CsSnTe2S (P-1)

The starting structure is a guess, made by putting other elements into another crystal's structure, and relaxing or resizing it with learned potentials.

How was it computed?
r2SCAN: meta-GGA DFT (our DFT code), gave the structure
PBEsol: plane-wave DFT (our DFT code), relaxed for itself

Computing times, on virtual CPUs of a shared AMD EPYC server
Method | k-points | One run
r2SCAN (our DFT code) | 5×4×4 | 89 s on 2 CPUs
r2SCAN (VASP) | 5×4×4 | not given
PBEsol (our DFT code) | 5×4×4 | 88 s on 1 CPU
r2SCAN+D3(BJ) (VASP) | 5×4×4 | not given
TASK (VASP) | 5×4×4 | not given
sX-LDA (VASP) | 3×2×2 | not given
HSE06 (VASP) | 3×2×2 | not given
One run is the wall time to compute the 10-atom cell from scratch, at fixed geometry with those k-points, plus any analysis of its bands, orbitals and charges, which differs between methods.

The formation energy's elemental references include the S8 molecule.

Where are the atoms?
The crystal is triclinic (P-1). Its primitive cell in fractional coordinates:
a, b, c = 7.336, 8.146, 8.339 Å; α, β, γ = 99.49°, 114.85°, 110.99°
S 0.4579 0.4338 0.1796
S 0.5421 0.5662 0.8204
Sn 0.2835 0.5564 0.9417
Sn 0.7165 0.4436 0.0583
Te 0.1508 0.6846 0.3389
Te 0.8492 0.3154 0.6611
Te 0.4072 0.9317 0.114
Te 0.5928 0.0683 0.886
Cs 0.1453 0.1833 0.3685
Cs 0.8547 0.8167 0.6315

Sn has 2 S at 2.45 to 2.48 and 2 Te at 2.69 to 2.78 Å.

What does the calculation predict?
Method | Formation energy (eV/atom) | Bulk modulus (GPa) | Shear modulus (GPa)
r2SCAN | −0.718 | n/a | n/a
PBEsol | −0.579 | 13 | 6

The hybrid HSE06 in our DFT code has no result, as it relaxes the crystal to another structure. The machine-learned potential SevenNet-0 has no result, as it relaxes the crystal to another structure.

What is known of its stability?
At 0 K, PBEsol finds a vibration that is very soft or unstable.